Relaxed structures from a DFT study of PF3 adsorbed on Ru(0001) precovered with 2.5 I per nm²

They can include metastable forms and reference structures, such as a clean host or a free molecule. Learned potentials proposed many of the starting structures, and made any amorphous part.

A slab (I4Ru100), relaxed in rev-vdW-DF2 with the first 50 atoms held:
104
Lattice="13.5531 0 0 -6.7765 11.7373 0 0 0 22.5" pbc="T T F"
Ru 0 1.565 6
Ru 2.711 1.565 6
Ru 5.421 1.565 6
Ru 8.132 1.565 6
Ru 10.842 1.565 6
Ru -1.355 3.912 6
Ru 1.355 3.912 6
Ru 4.066 3.912 6
Ru 6.777 3.912 6
Ru 9.487 3.912 6
Ru -2.711 6.26 6
Ru 0 6.26 6
Ru 2.711 6.26 6
Ru 5.421 6.26 6
Ru 8.132 6.26 6
Ru -4.066 8.607 6
Ru -1.355 8.607 6
Ru 1.355 8.607 6
Ru 4.066 8.607 6
Ru 6.776 8.607 6
Ru -5.421 10.955 6
Ru -2.711 10.955 6
Ru 0 10.955 6
Ru 2.711 10.955 6
Ru 5.421 10.955 6
Ru 1.355 0.782 8.138
Ru 4.066 0.782 8.138
Ru 6.777 0.782 8.138
Ru 9.487 0.782 8.138
Ru 12.198 0.782 8.138
Ru 0 3.13 8.138
Ru 2.711 3.13 8.138
Ru 5.421 3.13 8.138
Ru 8.132 3.13 8.138
Ru 10.843 3.13 8.138
Ru -1.355 5.477 8.138
Ru 1.355 5.477 8.138
Ru 4.066 5.477 8.138
Ru 6.777 5.477 8.138
Ru 9.487 5.477 8.138
Ru -2.711 7.825 8.138
Ru 0 7.825 8.138
Ru 2.711 7.825 8.138
Ru 5.421 7.825 8.138
Ru 8.132 7.825 8.138
Ru -4.066 10.172 8.138
Ru -1.355 10.172 8.138
Ru 1.355 10.172 8.138
Ru 4.066 10.172 8.138
Ru 6.777 10.172 8.138
Ru -0.003 1.561 10.277
Ru 2.715 1.564 10.28
Ru 5.42 1.565 10.266
Ru 8.129 1.564 10.281
Ru 10.843 1.565 10.266
Ru -1.358 3.909 10.28
Ru 1.356 3.913 10.267
Ru 4.072 3.912 10.278
Ru 6.776 3.91 10.284
Ru 9.489 3.911 10.264
Ru -2.711 6.264 10.283
Ru -0.002 6.264 10.278
Ru 2.709 6.264 10.279
Ru 5.424 6.257 10.284
Ru 8.133 6.264 10.274
Ru -4.07 8.608 10.274
Ru -1.353 8.608 10.284
Ru 1.355 8.607 10.266
Ru 4.064 8.606 10.264
Ru 6.779 8.604 10.274
Ru -5.425 10.953 10.284
Ru -2.711 10.957 10.265
Ru 0.003 10.954 10.282
Ru 2.71 10.959 10.282
Ru 5.419 10.956 10.284
Ru 9.483 0.749 12.333
Ru 1.315 0.762 12.324
Ru 6.811 0.792 12.332
Ru 12.207 0.773 12.334
Ru 5.426 3.136 12.335
Ru -1.354 5.522 12.324
Ru 4.106 5.453 12.325
Ru 6.75 5.486 12.329
Ru -2.702 7.796 12.331
Ru -0.008 7.824 12.334
Ru 8.134 7.825 12.33
Ru 1.33 10.194 12.331
Ru 6.798 10.189 12.331
Ru 4.079 0.799 12.354
Ru -0.009 3.114 12.353
Ru 2.731 3.129 12.353
Ru 8.107 3.115 12.362
Ru 10.855 3.11 12.353
Ru 1.348 5.492 12.354
Ru 9.485 5.508 12.368
Ru 2.69 7.825 12.354
Ru 5.451 7.809 12.367
Ru -4.091 10.156 12.368
Ru -1.329 10.157 12.361
Ru 4.066 10.202 12.362
I 1.352 3.913 14.58
I 9.491 3.912 14.574
I 4.061 8.605 14.574
I -2.714 10.961 14.575

A slab (I4Ru100), relaxed in rev-vdW-DF2 with the first 50 atoms held:
104
Lattice="13.5531 0 0 -6.7765 11.7373 0 0 0 22.5" pbc="T T F"
Ru 0 1.565 6
Ru 2.711 1.565 6
Ru 5.421 1.565 6
Ru 8.132 1.565 6
Ru 10.842 1.565 6
Ru -1.355 3.912 6
Ru 1.355 3.912 6
Ru 4.066 3.912 6
Ru 6.777 3.912 6
Ru 9.487 3.912 6
Ru -2.711 6.26 6
Ru 0 6.26 6
Ru 2.711 6.26 6
Ru 5.421 6.26 6
Ru 8.132 6.26 6
Ru -4.066 8.607 6
Ru -1.355 8.607 6
Ru 1.355 8.607 6
Ru 4.066 8.607 6
Ru 6.776 8.607 6
Ru -5.421 10.955 6
Ru -2.711 10.955 6
Ru 0 10.955 6
Ru 2.711 10.955 6
Ru 5.421 10.955 6
Ru 1.355 0.782 8.138
Ru 4.066 0.782 8.138
Ru 6.777 0.782 8.138
Ru 9.487 0.782 8.138
Ru 12.198 0.782 8.138
Ru 0 3.13 8.138
Ru 2.711 3.13 8.138
Ru 5.421 3.13 8.138
Ru 8.132 3.13 8.138
Ru 10.843 3.13 8.138
Ru -1.355 5.477 8.138
Ru 1.355 5.477 8.138
Ru 4.066 5.477 8.138
Ru 6.777 5.477 8.138
Ru 9.487 5.477 8.138
Ru -2.711 7.825 8.138
Ru 0 7.825 8.138
Ru 2.711 7.825 8.138
Ru 5.421 7.825 8.138
Ru 8.132 7.825 8.138
Ru -4.066 10.172 8.138
Ru -1.355 10.172 8.138
Ru 1.355 10.172 8.138
Ru 4.066 10.172 8.138
Ru 6.777 10.172 8.138
Ru -0.001 1.554 10.273
Ru 2.7 1.573 10.271
Ru 5.422 1.571 10.274
Ru 8.133 1.568 10.274
Ru 10.851 1.559 10.28
Ru -1.352 3.916 10.272
Ru 1.363 3.911 10.281
Ru 4.062 3.912 10.281
Ru 6.771 3.917 10.275
Ru 9.486 3.92 10.276
Ru -2.72 6.264 10.275
Ru 0.001 6.264 10.28
Ru 2.72 6.267 10.266
Ru 5.425 6.253 10.275
Ru 8.129 6.259 10.276
Ru -4.065 8.615 10.28
Ru -1.353 8.596 10.265
Ru 1.354 8.607 10.279
Ru 4.066 8.604 10.281
Ru 6.779 8.604 10.273
Ru -2.714 10.948 10.277
Ru 2.7 10.95 10.269
Ru -5.407 10.959 10.271
Ru 0.003 10.951 10.28
Ru 5.421 10.962 10.278
Ru 1.354 0.785 12.327
Ru 6.77 0.781 12.34
Ru 9.487 0.771 12.339
Ru 12.233 0.788 12.338
Ru 2.739 3.123 12.338
Ru 10.843 3.125 12.341
Ru 5.404 3.173 12.336
Ru -1.367 5.498 12.349
Ru 4.074 5.465 12.333
Ru 6.777 5.474 12.337
Ru 9.467 5.519 12.338
Ru -2.726 7.827 12.333
Ru 0.011 7.848 12.336
Ru 2.681 7.824 12.335
Ru 8.166 7.808 12.338
Ru 1.367 10.136 12.334
Ru -4.081 10.155 12.338
Ru 4.05 10.168 12.347
Ru 4.046 0.795 12.354
Ru 0.013 3.11 12.351
Ru 8.123 3.153 12.351
Ru 1.382 5.49 12.357
Ru 5.426 7.803 12.355
Ru -1.353 10.145 12.357
Ru 6.8 10.183 12.355
I 9.493 2.341 14.574
I 0.004 4.701 14.569
I 5.426 9.386 14.573
I -1.358 11.733 14.573

A slab (I4Ru100), relaxed in rev-vdW-DF2 with the first 50 atoms held:
104
Lattice="13.5531 0 0 -6.7765 11.7373 0 0 0 22.5" pbc="T T F"
Ru 0 1.565 6
Ru 2.711 1.565 6
Ru 5.421 1.565 6
Ru 8.132 1.565 6
Ru 10.842 1.565 6
Ru -1.355 3.912 6
Ru 1.355 3.912 6
Ru 4.066 3.912 6
Ru 6.777 3.912 6
Ru 9.487 3.912 6
Ru -2.711 6.26 6
Ru 0 6.26 6
Ru 2.711 6.26 6
Ru 5.421 6.26 6
Ru 8.132 6.26 6
Ru -4.066 8.607 6
Ru -1.355 8.607 6
Ru 1.355 8.607 6
Ru 4.066 8.607 6
Ru 6.776 8.607 6
Ru -5.421 10.955 6
Ru -2.711 10.955 6
Ru 0 10.955 6
Ru 2.711 10.955 6
Ru 5.421 10.955 6
Ru 1.355 0.782 8.138
Ru 4.066 0.782 8.138
Ru 6.777 0.782 8.138
Ru 9.487 0.782 8.138
Ru 12.198 0.782 8.138
Ru 0 3.13 8.138
Ru 2.711 3.13 8.138
Ru 5.421 3.13 8.138
Ru 8.132 3.13 8.138
Ru 10.843 3.13 8.138
Ru -1.355 5.477 8.138
Ru 1.355 5.477 8.138
Ru 4.066 5.477 8.138
Ru 6.777 5.477 8.138
Ru 9.487 5.477 8.138
Ru -2.711 7.825 8.138
Ru 0 7.825 8.138
Ru 2.711 7.825 8.138
Ru 5.421 7.825 8.138
Ru 8.132 7.825 8.138
Ru -4.066 10.172 8.138
Ru -1.355 10.172 8.138
Ru 1.355 10.172 8.138
Ru 4.066 10.172 8.138
Ru 6.777 10.172 8.138
Ru -0.005 1.562 10.275
Ru 2.717 1.564 10.282
Ru 5.416 1.567 10.268
Ru 8.127 1.565 10.28
Ru 10.846 1.567 10.271
Ru -1.367 3.919 10.274
Ru 1.356 3.919 10.28
Ru 4.074 3.917 10.273
Ru 6.775 3.909 10.285
Ru 9.486 3.911 10.265
Ru -2.711 6.265 10.283
Ru -0.003 6.258 10.275
Ru 2.707 6.258 10.276
Ru 5.421 6.26 10.283
Ru 8.133 6.264 10.274
Ru -4.068 8.608 10.274
Ru -1.354 8.605 10.279
Ru 1.356 8.606 10.27
Ru 4.065 8.605 10.262
Ru 6.776 8.604 10.279
Ru -5.425 10.946 10.281
Ru -2.712 10.957 10.266
Ru 0.005 10.953 10.278
Ru 2.709 10.957 10.281
Ru 5.421 10.958 10.282
Ru 9.482 0.749 12.33
Ru 1.32 0.778 12.341
Ru 6.808 0.793 12.33
Ru 12.175 0.765 12.334
Ru -0.012 3.143 12.341
Ru 5.426 3.141 12.336
Ru 4.079 5.444 12.332
Ru -1.325 5.514 12.33
Ru 1.342 5.505 12.334
Ru 6.748 5.488 12.328
Ru -2.706 7.797 12.33
Ru -0.005 7.81 12.333
Ru 8.134 7.825 12.333
Ru 1.33 10.195 12.33
Ru 6.792 10.174 12.329
Ru 4.09 0.786 12.354
Ru 8.104 3.113 12.366
Ru 10.849 3.117 12.351
Ru 2.725 3.152 12.353
Ru 9.481 5.511 12.366
Ru 2.686 7.81 12.361
Ru 5.449 7.808 12.367
Ru -4.087 10.149 12.367
Ru -1.325 10.155 12.356
Ru 4.069 10.203 12.365
I 1.31 2.378 14.574
I 9.491 3.919 14.572
I 4.056 8.603 14.572
I -2.678 10.92 14.578

A slab (I4Ru100), relaxed in rev-vdW-DF2 with the first 50 atoms held:
104
Lattice="13.5531 0 0 -6.7765 11.7373 0 0 0 22.5" pbc="T T F"
Ru 0 1.565 6
Ru 2.711 1.565 6
Ru 5.421 1.565 6
Ru 8.132 1.565 6
Ru 10.842 1.565 6
Ru -1.355 3.912 6
Ru 1.355 3.912 6
Ru 4.066 3.912 6
Ru 6.777 3.912 6
Ru 9.487 3.912 6
Ru -2.711 6.26 6
Ru 0 6.26 6
Ru 2.711 6.26 6
Ru 5.421 6.26 6
Ru 8.132 6.26 6
Ru -4.066 8.607 6
Ru -1.355 8.607 6
Ru 1.355 8.607 6
Ru 4.066 8.607 6
Ru 6.776 8.607 6
Ru -5.421 10.955 6
Ru -2.711 10.955 6
Ru 0 10.955 6
Ru 2.711 10.955 6
Ru 5.421 10.955 6
Ru 1.355 0.782 8.138
Ru 4.066 0.782 8.138
Ru 6.777 0.782 8.138
Ru 9.487 0.782 8.138
Ru 12.198 0.782 8.138
Ru 0 3.13 8.138
Ru 2.711 3.13 8.138
Ru 5.421 3.13 8.138
Ru 8.132 3.13 8.138
Ru 10.843 3.13 8.138
Ru -1.355 5.477 8.138
Ru 1.355 5.477 8.138
Ru 4.066 5.477 8.138
Ru 6.777 5.477 8.138
Ru 9.487 5.477 8.138
Ru -2.711 7.825 8.138
Ru 0 7.825 8.138
Ru 2.711 7.825 8.138
Ru 5.421 7.825 8.138
Ru 8.132 7.825 8.138
Ru -4.066 10.172 8.138
Ru -1.355 10.172 8.138
Ru 1.355 10.172 8.138
Ru 4.066 10.172 8.138
Ru 6.777 10.172 8.138
Ru -0.001 1.556 10.277
Ru 2.703 1.572 10.269
Ru 5.422 1.569 10.274
Ru 8.134 1.567 10.274
Ru 10.851 1.564 10.275
Ru -1.352 3.915 10.273
Ru 1.363 3.909 10.284
Ru 4.065 3.911 10.281
Ru 6.771 3.916 10.275
Ru 9.488 3.921 10.278
Ru -2.721 6.264 10.276
Ru 0 6.265 10.277
Ru 2.717 6.264 10.272
Ru 5.43 6.261 10.284
Ru 8.136 6.256 10.27
Ru -4.062 8.613 10.282
Ru -1.354 8.596 10.27
Ru 1.349 8.606 10.28
Ru 4.072 8.608 10.269
Ru 6.78 8.604 10.272
Ru 2.712 10.949 10.274
Ru -5.414 10.955 10.281
Ru -2.717 10.952 10.273
Ru 0.006 10.954 10.28
Ru 5.42 10.959 10.278
Ru 1.345 0.773 12.334
Ru 6.773 0.78 12.342
Ru 9.498 0.77 12.343
Ru 12.235 0.757 12.338
Ru 0.014 3.111 12.348
Ru 2.741 3.124 12.338
Ru 10.844 3.13 12.341
Ru 5.41 3.172 12.338
Ru 4.081 5.436 12.328
Ru -1.367 5.498 12.349
Ru 1.377 5.48 12.348
Ru 6.784 5.48 12.337
Ru 9.47 5.52 12.34
Ru -2.723 7.827 12.332
Ru -0.004 7.846 12.335
Ru 8.147 7.819 12.337
Ru -4.096 10.152 12.343
Ru 1.346 10.16 12.326
Ru 6.815 10.194 12.33
Ru 4.046 0.794 12.351
Ru 8.123 3.151 12.35
Ru 2.697 7.822 12.356
Ru 5.457 7.81 12.362
Ru -1.351 10.145 12.354
Ru 4.076 10.185 12.359
I 5.415 0.001 14.573
I 9.498 2.342 14.572
I 0.006 4.704 14.569
I 4.08 8.591 14.574

A slab (F3I4PRu100), relaxed in rev-vdW-DF2 with the first 50 atoms held:
108
Lattice="13.5531 0 0 -6.7765 11.7373 0 0 0 22.5" pbc="T T F"
Ru 0 1.565 6
Ru 2.711 1.565 6
Ru 5.421 1.565 6
Ru 8.132 1.565 6
Ru 10.842 1.565 6
Ru -1.355 3.912 6
Ru 1.355 3.912 6
Ru 4.066 3.912 6
Ru 6.777 3.912 6
Ru 9.487 3.912 6
Ru -2.711 6.26 6
Ru 0 6.26 6
Ru 2.711 6.26 6
Ru 5.421 6.26 6
Ru 8.132 6.26 6
Ru -4.066 8.607 6
Ru -1.355 8.607 6
Ru 1.355 8.607 6
Ru 4.066 8.607 6
Ru 6.776 8.607 6
Ru -5.421 10.955 6
Ru -2.711 10.955 6
Ru 0 10.955 6
Ru 2.711 10.955 6
Ru 5.421 10.955 6
Ru 1.355 0.782 8.138
Ru 4.066 0.782 8.138
Ru 6.777 0.782 8.138
Ru 9.487 0.782 8.138
Ru 12.198 0.782 8.138
Ru 0 3.13 8.138
Ru 2.711 3.13 8.138
Ru 5.421 3.13 8.138
Ru 8.132 3.13 8.138
Ru 10.843 3.13 8.138
Ru -1.355 5.477 8.138
Ru 1.355 5.477 8.138
Ru 4.066 5.477 8.138
Ru 6.777 5.477 8.138
Ru 9.487 5.477 8.138
Ru -2.711 7.825 8.138
Ru 0 7.825 8.138
Ru 2.711 7.825 8.138
Ru 5.421 7.825 8.138
Ru 8.132 7.825 8.138
Ru -4.066 10.172 8.138
Ru -1.355 10.172 8.138
Ru 1.355 10.172 8.138
Ru 4.066 10.172 8.138
Ru 6.777 10.172 8.138
Ru 0.003 1.569 10.259
Ru 2.705 1.561 10.286
Ru 5.423 1.567 10.28
Ru 8.132 1.567 10.283
Ru 10.838 1.568 10.269
Ru -1.358 3.899 10.264
Ru 1.352 3.908 10.288
Ru 4.066 3.908 10.258
Ru 6.778 3.913 10.274
Ru 9.492 3.908 10.281
Ru -2.713 6.26 10.282
Ru -0.001 6.262 10.267
Ru 2.714 6.262 10.281
Ru 5.422 6.263 10.279
Ru 8.13 6.26 10.268
Ru -4.066 8.609 10.274
Ru -1.361 8.611 10.283
Ru 1.357 8.61 10.281
Ru 4.066 8.611 10.281
Ru 6.778 8.613 10.286
Ru -5.431 10.963 10.268
Ru -2.713 10.954 10.282
Ru 0 10.959 10.26
Ru 2.721 10.959 10.267
Ru 5.423 10.95 10.264
Ru 1.372 0.774 12.337
Ru 4.028 0.762 12.319
Ru 9.502 0.809 12.328
Ru 0.001 3.101 12.322
Ru 8.146 3.095 12.327
Ru 10.826 3.133 12.332
Ru 1.345 5.484 12.337
Ru 6.789 5.486 12.343
Ru -0.004 7.816 12.342
Ru 2.755 7.849 12.328
Ru -2.722 7.862 12.318
Ru 5.387 7.853 12.331
Ru -4.078 10.185 12.334
Ru 1.382 10.17 12.35
Ru 4.075 10.15 12.334
Ru 6.788 10.168 12.33
Ru 6.784 0.801 12.356
Ru 2.692 3.114 12.36
Ru 5.44 3.126 12.351
Ru -1.363 5.454 12.351
Ru 4.068 5.495 12.352
Ru 9.5 5.458 12.353
Ru 8.136 7.853 12.364
Ru -1.378 10.165 12.363
Ru 12.197 0.78 12.46
P 12.198 0.798 14.649
I 4.062 3.908 14.569
I -0.015 6.252 14.583
I 8.142 6.272 14.58
I 0.009 10.96 14.572
F -0.752 2.036 15.448
F 10.829 0.722 15.457
F 6.176 11.408 15.477

A slab (F3I4PRu100), relaxed in rev-vdW-DF2 with the first 50 atoms held:
108
Lattice="13.5531 0 0 -6.7765 11.7373 0 0 0 22.5" pbc="T T F"
Ru 0 1.565 6
Ru 2.711 1.565 6
Ru 5.421 1.565 6
Ru 8.132 1.565 6
Ru 10.842 1.565 6
Ru -1.355 3.912 6
Ru 1.355 3.912 6
Ru 4.066 3.912 6
Ru 6.777 3.912 6
Ru 9.487 3.912 6
Ru -2.711 6.26 6
Ru 0 6.26 6
Ru 2.711 6.26 6
Ru 5.421 6.26 6
Ru 8.132 6.26 6
Ru -4.066 8.607 6
Ru -1.355 8.607 6
Ru 1.355 8.607 6
Ru 4.066 8.607 6
Ru 6.776 8.607 6
Ru -5.421 10.955 6
Ru -2.711 10.955 6
Ru 0 10.955 6
Ru 2.711 10.955 6
Ru 5.421 10.955 6
Ru 1.355 0.782 8.138
Ru 4.066 0.782 8.138
Ru 6.777 0.782 8.138
Ru 9.487 0.782 8.138
Ru 12.198 0.782 8.138
Ru 0 3.13 8.138
Ru 2.711 3.13 8.138
Ru 5.421 3.13 8.138
Ru 8.132 3.13 8.138
Ru 10.843 3.13 8.138
Ru -1.355 5.477 8.138
Ru 1.355 5.477 8.138
Ru 4.066 5.477 8.138
Ru 6.777 5.477 8.138
Ru 9.487 5.477 8.138
Ru -2.711 7.825 8.138
Ru 0 7.825 8.138
Ru 2.711 7.825 8.138
Ru 5.421 7.825 8.138
Ru 8.132 7.825 8.138
Ru -4.066 10.172 8.138
Ru -1.355 10.172 8.138
Ru 1.355 10.172 8.138
Ru 4.066 10.172 8.138
Ru 6.777 10.172 8.138
Ru -0.008 1.568 10.277
Ru 2.708 1.567 10.276
Ru 5.42 1.58 10.269
Ru 8.136 1.57 10.28
Ru 10.848 1.565 10.274
Ru -1.353 3.917 10.286
Ru 1.351 3.909 10.27
Ru 4.073 3.912 10.282
Ru 6.776 3.911 10.281
Ru 9.483 3.914 10.277
Ru -2.707 6.249 10.26
Ru -0.019 6.269 10.264
Ru 2.716 6.267 10.277
Ru 5.431 6.253 10.268
Ru 8.139 6.265 10.274
Ru -4.073 8.6 10.264
Ru -1.348 8.613 10.264
Ru 1.358 8.594 10.275
Ru 4.057 8.602 10.278
Ru 6.786 8.601 10.287
Ru -2.701 10.944 10.277
Ru -5.42 10.957 10.28
Ru -0.008 10.951 10.285
Ru 2.708 10.958 10.274
Ru 5.419 10.963 10.274
Ru 1.34 0.79 12.349
Ru 4.077 0.789 12.336
Ru 6.769 0.8 12.344
Ru 12.199 0.825 12.336
Ru -0.039 3.125 12.334
Ru 2.709 3.139 12.342
Ru 5.458 3.137 12.336
Ru 10.851 3.137 12.338
Ru 8.13 3.17 12.34
Ru -1.358 5.454 12.333
Ru 1.331 5.49 12.349
Ru 4.087 5.476 12.345
Ru 6.802 5.465 12.336
Ru 9.479 5.456 12.337
Ru 0.009 7.824 12.324
Ru 2.674 7.83 12.335
Ru 5.437 7.807 12.342
Ru 8.138 7.791 12.335
Ru -1.341 10.146 12.337
Ru -4.066 10.165 12.337
Ru 1.345 10.153 12.348
Ru 4.068 10.166 12.343
Ru 6.769 10.173 12.342
Ru 9.5 0.802 12.352
Ru -2.702 7.806 12.456
I 2.711 0.015 14.567
I 2.706 4.712 14.571
P -2.677 7.762 14.643
I 5.426 9.375 14.577
I 1.349 11.734 14.571
F -2.084 6.525 15.444
F -4.033 7.873 15.471
F -1.89 8.886 15.459

A slab (F3I4PRu100), relaxed in rev-vdW-DF2 with the first 50 atoms held:
108
Lattice="13.5531 0 0 -6.7765 11.7373 0 0 0 22.5" pbc="T T F"
Ru 0 1.565 6
Ru 2.711 1.565 6
Ru 5.421 1.565 6
Ru 8.132 1.565 6
Ru 10.842 1.565 6
Ru -1.355 3.912 6
Ru 1.355 3.912 6
Ru 4.066 3.912 6
Ru 6.777 3.912 6
Ru 9.487 3.912 6
Ru -2.711 6.26 6
Ru 0 6.26 6
Ru 2.711 6.26 6
Ru 5.421 6.26 6
Ru 8.132 6.26 6
Ru -4.066 8.607 6
Ru -1.355 8.607 6
Ru 1.355 8.607 6
Ru 4.066 8.607 6
Ru 6.776 8.607 6
Ru -5.421 10.955 6
Ru -2.711 10.955 6
Ru 0 10.955 6
Ru 2.711 10.955 6
Ru 5.421 10.955 6
Ru 1.355 0.782 8.138
Ru 4.066 0.782 8.138
Ru 6.777 0.782 8.138
Ru 9.487 0.782 8.138
Ru 12.198 0.782 8.138
Ru 0 3.13 8.138
Ru 2.711 3.13 8.138
Ru 5.421 3.13 8.138
Ru 8.132 3.13 8.138
Ru 10.843 3.13 8.138
Ru -1.355 5.477 8.138
Ru 1.355 5.477 8.138
Ru 4.066 5.477 8.138
Ru 6.777 5.477 8.138
Ru 9.487 5.477 8.138
Ru -2.711 7.825 8.138
Ru 0 7.825 8.138
Ru 2.711 7.825 8.138
Ru 5.421 7.825 8.138
Ru 8.132 7.825 8.138
Ru -4.066 10.172 8.138
Ru -1.355 10.172 8.138
Ru 1.355 10.172 8.138
Ru 4.066 10.172 8.138
Ru 6.777 10.172 8.138
Ru 0.004 1.568 10.255
Ru 2.705 1.561 10.286
Ru 5.422 1.565 10.281
Ru 8.134 1.568 10.282
Ru 10.838 1.571 10.264
Ru -1.355 3.901 10.263
Ru 1.346 3.911 10.285
Ru 4.063 3.909 10.264
Ru 6.781 3.913 10.273
Ru 9.495 3.911 10.286
Ru -2.709 6.261 10.279
Ru -0.002 6.261 10.278
Ru 2.705 6.258 10.276
Ru 5.422 6.259 10.281
Ru 8.133 6.258 10.264
Ru -4.064 8.606 10.27
Ru -1.361 8.604 10.281
Ru 1.349 8.605 10.276
Ru 4.066 8.611 10.264
Ru 6.783 8.613 10.287
Ru -5.43 10.961 10.273
Ru -2.712 10.952 10.283
Ru -0.002 10.954 10.265
Ru 2.719 10.962 10.271
Ru 5.422 10.955 10.268
Ru 1.37 0.771 12.335
Ru 4.029 0.761 12.317
Ru 9.504 0.82 12.326
Ru 0 3.145 12.329
Ru 8.145 3.094 12.326
Ru 10.838 3.142 12.336
Ru -1.343 5.468 12.336
Ru 1.31 5.493 12.327
Ru 4.06 5.46 12.336
Ru 6.794 5.48 12.34
Ru -2.684 7.838 12.327
Ru -0.013 7.779 12.332
Ru 5.412 7.831 12.336
Ru -4.081 10.18 12.333
Ru 1.345 10.18 12.331
Ru 4.061 10.173 12.346
Ru 6.823 10.186 12.327
Ru 6.785 0.8 12.355
Ru 2.686 3.115 12.363
Ru 5.44 3.125 12.351
Ru 9.518 5.46 12.359
Ru 2.691 7.814 12.35
Ru 8.143 7.849 12.36
Ru -1.38 10.158 12.368
Ru 12.206 0.793 12.452
P 12.222 0.834 14.641
I 4.056 3.892 14.575
I 8.148 6.264 14.576
I 4.045 8.587 14.573
I -0.005 10.96 14.58
F -0.73 2.071 15.438
F 10.856 0.746 15.457
F 6.207 11.445 15.471

A slab (F3I4PRu100), relaxed in rev-vdW-DF2 with the first 50 atoms held:
108
Lattice="13.5531 0 0 -6.7765 11.7373 0 0 0 22.5" pbc="T T F"
Ru 0 1.565 6
Ru 2.711 1.565 6
Ru 5.421 1.565 6
Ru 8.132 1.565 6
Ru 10.842 1.565 6
Ru -1.355 3.912 6
Ru 1.355 3.912 6
Ru 4.066 3.912 6
Ru 6.777 3.912 6
Ru 9.487 3.912 6
Ru -2.711 6.26 6
Ru 0 6.26 6
Ru 2.711 6.26 6
Ru 5.421 6.26 6
Ru 8.132 6.26 6
Ru -4.066 8.607 6
Ru -1.355 8.607 6
Ru 1.355 8.607 6
Ru 4.066 8.607 6
Ru 6.776 8.607 6
Ru -5.421 10.955 6
Ru -2.711 10.955 6
Ru 0 10.955 6
Ru 2.711 10.955 6
Ru 5.421 10.955 6
Ru 1.355 0.782 8.138
Ru 4.066 0.782 8.138
Ru 6.777 0.782 8.138
Ru 9.487 0.782 8.138
Ru 12.198 0.782 8.138
Ru 0 3.13 8.138
Ru 2.711 3.13 8.138
Ru 5.421 3.13 8.138
Ru 8.132 3.13 8.138
Ru 10.843 3.13 8.138
Ru -1.355 5.477 8.138
Ru 1.355 5.477 8.138
Ru 4.066 5.477 8.138
Ru 6.777 5.477 8.138
Ru 9.487 5.477 8.138
Ru -2.711 7.825 8.138
Ru 0 7.825 8.138
Ru 2.711 7.825 8.138
Ru 5.421 7.825 8.138
Ru 8.132 7.825 8.138
Ru -4.066 10.172 8.138
Ru -1.355 10.172 8.138
Ru 1.355 10.172 8.138
Ru 4.066 10.172 8.138
Ru 6.777 10.172 8.138
Ru 0.004 1.571 10.28
Ru 2.713 1.574 10.273
Ru 5.431 1.58 10.268
Ru 8.132 1.559 10.263
Ru 10.822 1.575 10.265
Ru -1.354 3.899 10.274
Ru 1.354 3.914 10.282
Ru 4.071 3.913 10.284
Ru 6.767 3.914 10.26
Ru 9.493 3.923 10.26
Ru -2.718 6.256 10.283
Ru 0.008 6.258 10.277
Ru 2.71 6.252 10.272
Ru 5.42 6.265 10.284
Ru 8.137 6.255 10.274
Ru -4.078 8.612 10.275
Ru -1.351 8.61 10.279
Ru 1.36 8.607 10.273
Ru 4.073 8.6 10.28
Ru 6.775 8.6 10.275
Ru -5.417 10.952 10.285
Ru -2.714 10.955 10.266
Ru -0.005 10.961 10.278
Ru 2.713 10.964 10.285
Ru 5.425 10.954 10.273
Ru 1.346 0.815 12.34
Ru 6.795 0.798 12.32
Ru 9.483 0.804 12.331
Ru 12.178 0.807 12.343
Ru 5.404 3.149 12.336
Ru 10.85 3.131 12.32
Ru 0.007 3.154 12.337
Ru 2.718 3.155 12.337
Ru 1.384 5.441 12.336
Ru 4.07 5.468 12.341
Ru 6.765 5.494 12.334
Ru 9.461 5.478 12.335
Ru -2.73 7.8 12.338
Ru 0.003 7.812 12.342
Ru 5.452 7.793 12.341
Ru 8.116 7.806 12.333
Ru -1.353 10.191 12.338
Ru 1.353 10.193 12.343
Ru 4.063 10.173 12.34
Ru 4.076 0.813 12.351
Ru -1.351 5.453 12.35
Ru 2.727 7.801 12.353
Ru -4.058 10.161 12.358
Ru 6.78 10.153 12.351
Ru 8.13 3.132 12.465
I 13.509 0.022 14.568
I -1.354 6.998 14.575
I 2.707 9.393 14.571
I -2.665 11.01 14.585
P 8.121 3.1 14.653
F 7.431 1.897 15.439
F 9.487 3.076 15.468
F 7.438 4.266 15.488
